Relaxed point defects in BiTaO4 (Pnna)

Each is one defect in a periodic cell, named by the atoms that it adds and removes. Nearby atoms may have rearranged, and its site needn't be the most stable one. Unless it was free, the lattice is the bulk crystal's, which may come from another functional.

N in place of one O atom (Bi16NO63Ta16, charge +1), loosely relaxed in r2SCAN:
96
Lattice="11.3192 0 0 5.6596 0 -9.9692 0 11.8009 0" pbc="T T T"
O 7.689 3.541 -9.903
O 10.581 3.668 -9.915
O 6.488 8.165 -9.934
O 12.147 8.201 -9.893
O 9.017 1.153 -9.562
O 16.523 10.634 -9.57
O 14.656 1.169 -9.52
O 10.873 10.647 -9.516
Bi 7.118 11.763 -8.892
Bi 12.764 0.002 -8.84
Ta 9.309 2.944 -8.742
Ta 14.88 2.969 -8.671
Ta 10.539 8.852 -8.737
Ta 16.177 8.887 -8.735
Bi 12.674 5.885 -8.607
Bi 7.014 5.981 -8.559
O 14.584 4.776 -7.933
O 10.79 7.04 -7.927
O 5.139 7.081 -7.886
O 8.869 4.669 -7.842
O 7.749 2.099 -7.49
O 13.339 2.293 -7.542
O 4.914 2.438 -7.48
O 6.431 9.486 -7.519
O 9.268 9.535 -7.481
O 12.073 9.493 -7.465
O 14.893 9.513 -7.499
O 10.522 2.302 -7.415
O 8.006 7.098 -7.058
O 13.623 7.063 -7.067
O 11.78 4.738 -7.01
O 6.09 4.814 -6.935
Ta 6.597 3.027 -6.356
Bi 9.856 5.903 -6.369
Bi 4.13 6.005 -6.358
Ta 12.103 2.944 -6.202
Ta 7.716 8.929 -6.239
Ta 13.35 8.867 -6.229
Bi 9.881 0.046 -6.137
Bi 4.188 0.074 -6.026
O 7.927 10.772 -5.495
O 11.808 1.145 -5.423
O 13.645 10.607 -5.361
N 5.84 1.507 -5.168
O 13.524 3.505 -5.051
O 7.828 3.674 -5.062
O 3.692 8.175 -5.105
O 9.288 8.231 -5.053
O 10.641 3.607 -4.914
O 6.515 8.227 -4.936
O 12.144 8.163 -4.925
O 5.193 2.761 -4.782
O 8.962 1.201 -4.559
O 10.796 10.63 -4.588
O 5.217 10.669 -4.588
O 3.233 1.036 -4.381
Bi 7.089 0.137 -3.809
Ta 4.902 8.887 -3.786
Ta 10.521 8.856 -3.754
Bi 12.645 11.73 -3.826
Ta 9.284 2.996 -3.718
Bi 12.667 5.93 -3.636
Bi 7.089 5.954 -3.62
Ta 3.437 2.825 -3.542
O 3.409 4.735 -3.085
O 10.811 7.038 -2.959
O 5.192 7.065 -2.983
O 8.961 4.752 -2.902
O 7.62 2.326 -2.601
O 1.944 2.313 -2.495
O 3.597 9.46 -2.543
O 6.414 9.489 -2.478
O 9.267 9.473 -2.48
O 12.092 9.493 -2.523
O 10.467 2.295 -2.404
O 4.721 2.278 -2.239
O 6.112 4.729 -2.116
O 2.341 7.041 -2.112
O 11.826 4.76 -2.033
O 7.992 7.053 -2.033
Bi 4.241 5.916 -1.465
Bi 9.878 5.956 -1.35
Ta 2.056 8.839 -1.268
Ta 6.433 2.972 -1.248
Ta 7.702 8.871 -1.238
Bi 9.911 0.028 -1.113
Ta 0.664 3.009 -1.131
Bi 4.31 11.796 -1.127
O 2.373 10.645 -0.508
O 0.471 1.164 -0.411
O 6.193 1.162 -0.43
O 8.035 10.644 -0.425
O 3.651 8.211 -0.079
O 9.318 8.176 -0.065
O 7.711 3.618 -0.021
O 10.498 3.661 -0.017

N in place of one O atom (Bi16NO63Ta16, charge +3, atomic moments summing to 1.5 μB), loosely relaxed in r2SCAN:
96
Lattice="11.3192 0 0 5.6596 0 -9.9692 0 11.8009 0" pbc="T T T"
O 7.658 3.631 -9.917
O 12.169 8.207 -9.886
O 8.978 1.18 -9.57
O 10.85 10.63 -9.57
O 14.603 1.109 -9.528
O 16.542 10.619 -9.444
Bi 7.167 0.075 -8.836
Bi 12.727 11.761 -8.845
Ta 9.273 2.945 -8.712
Ta 14.874 2.929 -8.727
Ta 10.569 8.85 -8.735
Bi 7.109 5.795 -8.56
Bi 12.66 5.882 -8.617
Ta 5.001 9.047 -8.31
O 14.572 4.755 -7.973
O 8.936 4.731 -7.886
O 10.777 7.048 -7.936
O 5.078 7.144 -7.915
O 7.638 2.286 -7.55
O 13.303 2.293 -7.523
O 9.244 9.476 -7.483
O 4.809 2.332 -7.449
O 10.48 2.278 -7.419
O 12.017 9.521 -7.445
O 14.819 9.597 -7.438
O 6.451 9.566 -7.319
O 6.065 4.755 -7.06
O 13.605 7.1 -7.089
O 11.764 4.739 -7.035
O 7.965 7.045 -7.014
Bi 4.15 5.878 -6.404
Bi 9.918 5.844 -6.332
Ta 12.071 2.94 -6.217
Ta 6.422 2.969 -6.238
Ta 13.268 8.852 -6.181
Bi 4.167 0.102 -6.098
Ta 7.939 8.797 -6.127
Bi 9.941 11.774 -6.066
O 6.099 1.168 -5.473
O 11.781 1.156 -5.386
O 8.053 10.621 -5.374
O 13.62 10.624 -5.376
O 3.624 8.173 -5.101
O 4.85 3.582 -4.997
O 7.683 3.643 -5.001
O 10.5 3.626 -5.015
O 13.34 3.586 -4.96
O 9.336 8.168 -4.968
O 6.517 8.196 -4.915
O 12.096 8.166 -4.886
O 5.191 10.625 -4.681
O 8.932 1.173 -4.602
O 3.281 1.151 -4.487
O 10.8 10.623 -4.452
Bi 7.049 0.061 -3.925
Ta 4.944 8.825 -3.949
Bi 12.718 0.03 -3.824
Ta 9.254 2.921 -3.748
Ta 3.584 2.977 -3.727
Bi 7.082 5.898 -3.568
Bi 12.687 5.889 -3.6
Ta 10.597 8.833 -3.596
O 8.923 4.721 -2.931
O 3.279 4.764 -2.932
O 10.801 7 -2.898
O 5.176 7.144 -2.893
O 3.626 9.62 -2.654
O 7.634 2.318 -2.59
O 2 2.305 -2.508
O 10.497 2.278 -2.472
O 12.099 9.477 -2.458
O 6.321 9.653 -2.51
O 4.805 2.279 -2.422
O 9.242 9.391 -2.366
O 6.086 4.745 -2.072
O 2.331 7.097 -2.08
O 11.771 4.726 -2.037
O 7.977 7.082 -1.939
Ta 2.356 8.985 -1.454
Bi 4.224 5.904 -1.393
Ta 7.542 8.907 -1.379
Ta 6.419 2.951 -1.269
Bi 9.893 5.712 -1.349
Bi 4.314 0.095 -1.162
Ta 0.765 2.928 -1.223
Bi 9.934 11.75 -1.051
O 6.179 1.122 -0.47
O 2.358 10.655 -0.461
O 0.467 1.144 -0.398
O 10.754 8.103 -0.344
O 8.107 10.462 -0.308
O 10.465 3.584 -0.06
N 0.683 8.136 -0.145
O 3.616 8.24 -0.083
O 4.862 3.593 -0.008
O 7.677 3.591 -0.015

N in place of one O atom (Bi16NO63Ta16, atomic moments summing to 0.7 μB), loosely relaxed in r2SCAN:
96
Lattice="11.3192 0 0 5.6596 0 -9.9692 0 11.8009 0" pbc="T T T"
O 7.676 3.579 -9.936
O 6.492 8.201 -9.909
O 12.157 8.202 -9.881
O 8.971 1.153 -9.54
O 14.625 1.165 -9.547
O 10.855 10.648 -9.524
O 16.504 10.65 -9.538
Bi 7.083 0.004 -8.87
Bi 12.752 0.015 -8.85
Ta 9.255 2.951 -8.726
Ta 14.915 2.965 -8.722
Ta 10.55 8.856 -8.721
Ta 16.199 8.867 -8.726
Bi 12.706 5.912 -8.596
Bi 7.058 5.959 -8.608
O 8.931 4.735 -7.909
O 14.605 4.763 -7.94
O 5.172 7.076 -7.901
O 10.823 7.058 -7.901
O 13.315 2.315 -7.551
O 7.657 2.247 -7.502
O 4.852 2.336 -7.462
O 6.443 9.516 -7.487
O 9.282 9.51 -7.454
O 12.097 9.512 -7.463
O 14.922 9.474 -7.465
O 10.484 2.297 -7.429
O 6.103 4.801 -7.062
O 11.767 4.742 -7.047
O 13.642 7.05 -7.038
O 8.005 7.076 -7.05
Bi 4.195 5.935 -6.37
Bi 9.877 5.892 -6.366
Ta 6.464 3.046 -6.257
Ta 12.089 2.955 -6.235
Ta 7.717 8.875 -6.23
Ta 13.37 8.864 -6.219
Bi 4.278 0.024 -6.094
Bi 9.912 0.006 -6.106
O 11.814 1.149 -5.436
N 6.124 1.197 -5.354
O 13.678 10.613 -5.375
O 8.001 10.682 -5.44
O 4.908 3.532 -4.984
O 10.547 3.6 -4.988
O 13.377 3.596 -4.998
O 7.753 3.673 -5.016
O 3.656 8.164 -5.039
O 9.3 8.212 -5.024
O 6.49 8.204 -4.933
O 12.139 8.187 -4.921
O 3.304 1.145 -4.545
O 8.983 1.166 -4.548
O 5.193 10.632 -4.528
O 10.838 10.646 -4.543
Bi 12.731 11.795 -3.868
Bi 7.133 0.002 -3.803
Ta 4.885 8.853 -3.75
Ta 3.588 2.946 -3.722
Ta 9.266 2.967 -3.737
Ta 10.545 8.849 -3.739
Bi 7.065 5.925 -3.598
Bi 12.712 5.917 -3.611
O 3.304 4.749 -2.952
O 8.956 4.741 -2.91
O 5.174 7.042 -2.937
O 10.828 7.05 -2.925
O 7.638 2.306 -2.582
O 1.998 2.32 -2.548
O 6.432 9.448 -2.474
O 3.615 9.48 -2.48
O 9.281 9.483 -2.463
O 12.105 9.503 -2.497
O 4.814 2.276 -2.432
O 10.489 2.295 -2.447
O 6.107 4.733 -2.076
O 11.791 4.749 -2.057
O 2.337 7.05 -2.053
O 7.997 7.039 -2.024
Bi 4.231 5.901 -1.393
Bi 9.893 5.899 -1.362
Ta 6.425 2.955 -1.257
Ta 0.754 2.96 -1.244
Ta 2.061 8.856 -1.248
Ta 7.721 8.85 -1.231
Bi 9.909 0.006 -1.121
Bi 4.263 11.799 -1.113
O 0.478 1.153 -0.448
O 6.149 1.155 -0.441
O 2.367 10.646 -0.442
O 8.026 10.643 -0.426
O 4.855 3.593 -0.016
O 7.689 3.608 -0.015
O 10.506 3.611 -0.043
O 3.655 8.201 -0.041
O 9.321 8.184 -0.044

N in place of one O atom (Bi16NO63Ta16, charge +2, atomic moments summing to 0.7 μB), loosely relaxed in r2SCAN:
96
Lattice="11.3192 0 0 5.6596 0 -9.9692 0 11.8009 0" pbc="T T T"
O 7.659 3.622 -9.937
O 12.164 8.167 -9.936
O 8.949 1.181 -9.567
O 14.596 1.149 -9.529
O 16.434 10.611 -9.511
O 10.843 10.658 -9.523
N 6.75 8.615 -9.342
Bi 7.084 0.075 -8.879
Bi 12.728 11.795 -8.84
Ta 9.282 2.944 -8.727
Ta 14.893 2.948 -8.728
Ta 16.034 8.83 -8.734
Ta 10.684 8.85 -8.705
Bi 7.1 5.836 -8.569
Bi 12.743 5.922 -8.609
O 6.83 9.229 -8.108
O 8.965 4.724 -7.901
O 14.612 4.752 -7.93
O 10.871 7.043 -7.898
O 5.167 7.078 -7.939
O 4.834 2.315 -7.459
O 7.661 2.29 -7.533
O 10.513 2.268 -7.459
O 13.335 2.305 -7.499
O 12.208 9.527 -7.534
O 9.428 9.441 -7.377
O 15.029 9.556 -7.305
O 6.111 4.743 -7.056
O 11.796 4.729 -7.069
O 13.677 7.103 -7.064
O 8.034 6.992 -7.006
Bi 4.223 5.9 -6.386
Ta 6.41 2.938 -6.25
Bi 9.968 5.811 -6.347
Ta 12.099 2.962 -6.217
Ta 7.99 8.748 -6.161
Ta 13.382 8.867 -6.164
Bi 4.161 0.042 -6.099
Bi 9.951 11.795 -6.121
O 7.879 10.661 -5.641
O 6.076 1.171 -5.432
O 11.781 1.174 -5.393
O 13.623 10.668 -5.373
O 10.472 3.605 -5.062
O 6.405 8.296 -5.118
O 4.832 3.623 -5.007
O 7.651 3.604 -4.973
O 3.572 8.171 -4.973
O 13.322 3.639 -4.938
O 9.262 8.206 -4.918
O 12.085 8.242 -4.929
O 8.931 1.138 -4.626
O 5.113 10.664 -4.562
O 3.255 1.191 -4.527
O 10.793 10.651 -4.475
Bi 7.052 11.777 -3.968
Ta 4.961 8.815 -3.852
Bi 12.735 0.105 -3.818
Ta 9.244 2.904 -3.77
Ta 3.59 2.989 -3.722
Bi 7.065 5.821 -3.657
Ta 10.659 8.892 -3.588
Bi 12.733 5.933 -3.515
O 8.917 4.711 -2.975
O 5.157 7.055 -2.971
O 3.285 4.76 -2.868
O 10.792 7.032 -2.913
O 7.66 2.27 -2.559
O 6.436 9.486 -2.562
O 1.989 2.301 -2.531
O 10.497 2.276 -2.505
O 3.65 9.49 -2.486
O 4.822 2.289 -2.448
O 9.275 9.494 -2.427
O 12.087 9.396 -2.343
O 6.122 4.724 -2.093
O 11.733 4.718 -2.078
O 7.971 7.039 -2.105
O 2.219 7.03 -1.819
Bi 9.826 5.821 -1.401
Bi 4.299 5.881 -1.351
Ta 6.438 2.934 -1.265
Ta 7.692 8.835 -1.317
Ta 0.75 2.957 -1.237
Ta 2.327 8.926 -1.248
Bi 4.295 0.059 -1.133
Bi 9.86 11.787 -1.101
O 0.443 1.149 -0.45
O 2.375 10.724 -0.471
O 6.134 1.166 -0.424
O 7.991 10.597 -0.412
O 10.481 3.582 -0.056
O 9.263 8.116 -0.062
O 4.847 3.621 -0.044
O 7.679 3.608 -0.002
O 3.747 8.226 -0.038

N in place of one O atom (Bi32NO127Ta32, charge -1), loosely relaxed in r2SCAN:
192
Lattice="11.3192 0 9.9692 -11.3192 0 9.9692 0 -11.8009 9.9692" pbc="T T T"
O -3.3 -1.147 4.558
O 2.362 -1.146 4.551
O -2.004 -3.586 4.958
O 0.826 -3.591 5.021
O -0.473 -1.145 5.421
Bi -4.248 0 6.107
Bi 1.416 -0.001 6.104
Ta -0.744 -2.937 6.242
Bi 1.425 -5.888 6.354
O -0.47 -4.75 7.022
O -4.845 -2.292 7.445
O -2.011 -2.308 7.523
O 0.805 -2.287 7.454
O 3.682 -2.258 7.502
O 0.479 -7.05 7.904
O -3.298 -4.74 7.915
O 2.398 -4.729 7.866
Bi -1.394 -5.881 8.591
Ta 0.764 -8.842 8.72
Ta -3.598 -2.947 8.728
Ta 2.014 -2.989 8.783
Bi -1.413 -0.005 8.868
Bi 4.219 -0.031 8.855
O 0.474 -10.639 9.536
O -8.957 -1.148 9.545
O -3.312 -1.146 9.53
O 8.026 -1.148 9.547
O 2.351 -1.165 9.554
O -0.815 -8.194 9.936
O -7.674 -3.595 9.948
O 3.681 -3.593 9.918
O 2.021 -8.207 9.982
N 0.8 -3.704 10.049
O -4.866 -3.6 9.991
O -2.07 -3.598 9.978
O 6.492 -3.592 10.013
O 5.192 -1.151 10.406
O -6.131 -1.146 10.408
O -0.498 -1.141 10.435
Bi 1.402 -0.013 11.096
Ta -2.066 -8.844 11.217
Ta 3.583 -8.818 11.222
Ta -0.723 -2.985 11.177
Ta -6.417 -2.942 11.22
Ta 4.9 -2.945 11.217
Bi 1.329 -5.794 11.333
Bi -4.236 -5.891 11.353
Bi 7.073 -5.888 11.354
O -2.36 -7.057 12.034
O 3.297 -7.035 12.009
O -6.131 -4.74 12.03
O 5.19 -4.735 12.033
O -0.515 -4.74 12.123
O -3.644 -9.499 12.434
O 2.008 -9.484 12.43
O -10.495 -2.294 12.436
O -4.839 -2.296 12.425
O 6.481 -2.292 12.439
O -0.817 -9.493 12.496
O 4.837 -9.483 12.498
O -7.672 -2.289 12.496
O -2 -2.295 12.546
O 0.803 -2.259 12.47
O 3.643 -2.291 12.49
O 9.311 -2.292 12.498
O -5.188 -7.056 12.893
O 6.13 -7.043 12.901
O -3.317 -4.754 12.916
O -8.957 -4.742 12.901
O 2.351 -4.716 12.883
O 8.022 -4.738 12.902
O 0.444 -7.038 12.951
Bi -7.069 -5.895 13.578
Bi -1.447 -5.931 13.627
Bi 4.223 -5.897 13.557
Ta -4.896 -8.847 13.712
Ta 0.761 -8.825 13.712
Ta 6.417 -8.838 13.708
Ta -9.24 -2.943 13.713
Ta -3.566 -2.94 13.692
Ta 2.058 -2.934 13.714
Ta 7.735 -2.941 13.717
Bi -1.41 -11.781 13.846
Bi 4.249 -11.787 13.841
Bi -1.425 -0.035 13.832
O -5.186 -10.642 14.525
O 0.472 -10.637 14.525
O 6.133 -10.632 14.519
O -3.301 -1.146 14.536
O 2.371 -1.148 14.536
O -6.475 -8.199 14.922
O -0.82 -8.222 14.948
O 4.843 -8.19 14.929
O -7.665 -3.594 14.92
O 3.65 -3.596 14.924
O -3.645 -8.196 14.988
O 2.018 -8.19 14.994
O 7.672 -8.191 14.986
O -4.821 -3.582 14.994
O -2.014 -3.613 14.954
O 0.824 -3.597 15.003
O 6.482 -3.594 14.992
O -2.362 -10.644 15.401
O 3.303 -10.637 15.391
O -0.47 -1.157 15.396
O 5.189 -1.152 15.388
O -6.119 -1.14 15.378
Ta -2.077 -8.851 16.222
Ta 9.25 -8.851 16.201
Ta -7.727 -8.845 16.202
Ta 3.593 -8.846 16.205
Ta -0.758 -2.952 16.21
Ta -6.418 -2.93 16.204
Ta 4.898 -2.949 16.201
Bi -4.243 -5.867 16.331
Bi 1.42 -5.897 16.342
Bi 7.081 -5.903 16.34
O -8.013 -7.053 17.007
O -2.358 -7.05 17.021
O 3.304 -7.051 17.025
O 8.967 -7.053 17.02
O -6.117 -4.731 17.015
O -0.462 -4.743 17.03
O 5.191 -4.742 17.015
O -9.309 -9.501 17.407
O -3.656 -9.501 17.424
O 2.013 -9.496 17.421
O 7.673 -9.491 17.418
O -4.826 -2.286 17.422
O 0.823 -2.291 17.426
O -6.478 -9.496 17.481
O -0.823 -9.503 17.497
O 4.845 -9.495 17.478
O 10.503 -9.504 17.475
O -1.999 -2.292 17.496
O 3.65 -2.299 17.483
O 0.472 -7.056 17.885
O 6.132 -7.053 17.887
O -5.186 -7.046 17.874
O -3.294 -4.737 17.89
O 2.362 -4.741 17.889
Bi -7.079 -5.878 18.555
Bi -1.415 -5.901 18.571
Bi 4.253 -5.893 18.569
Ta 0.761 -8.853 18.701
Ta 6.418 -8.854 18.699
Ta -4.905 -8.832 18.699
Ta -3.584 -2.939 18.699
Ta 2.073 -2.942 18.7
Bi -7.075 -11.784 18.834
Bi 9.91 -11.797 18.831
O -5.19 -10.632 19.515
O 0.472 -10.645 19.511
O 6.131 -10.645 19.503
O -6.475 -8.192 19.908
O -0.816 -8.193 19.913
O 4.839 -8.199 19.91
O -2.003 -3.597 19.916
O -3.646 -8.185 19.971
O 2.012 -8.198 19.976
O 7.669 -8.2 19.977
O 0.822 -3.595 19.978
O -8.016 -10.635 20.384
O -2.364 -10.632 20.368
O 3.296 -10.648 20.381
O 8.964 -10.639 20.376
O -0.465 -1.148 20.379
Bi -9.897 -11.784 21.058
Bi -4.242 -11.796 21.056
Bi 7.072 -11.791 21.054
Ta 3.589 -8.858 21.187
Ta -2.07 -8.844 21.189
Ta -0.755 -2.942 21.192
Bi 1.419 -5.9 21.324
O 3.304 -7.055 22.002
O -2.357 -7.047 22.002
O -0.466 -4.738 22.006
O -3.651 -9.489 22.398
O 2.013 -9.494 22.404
O -0.818 -9.495 22.46
O 4.846 -9.502 22.464
O 0.471 -7.052 22.871
Bi -1.413 -5.892 23.552
Ta 0.757 -8.853 23.682
Bi 4.246 -11.8 23.812
O 0.473 -10.647 24.487
O -0.817 -8.195 24.894
O 2.012 -8.2 24.955
O -2.359 -10.641 25.356
O 3.305 -10.64 25.358
Bi -4.248 -11.79 26.041
Bi 1.415 -11.791 26.041
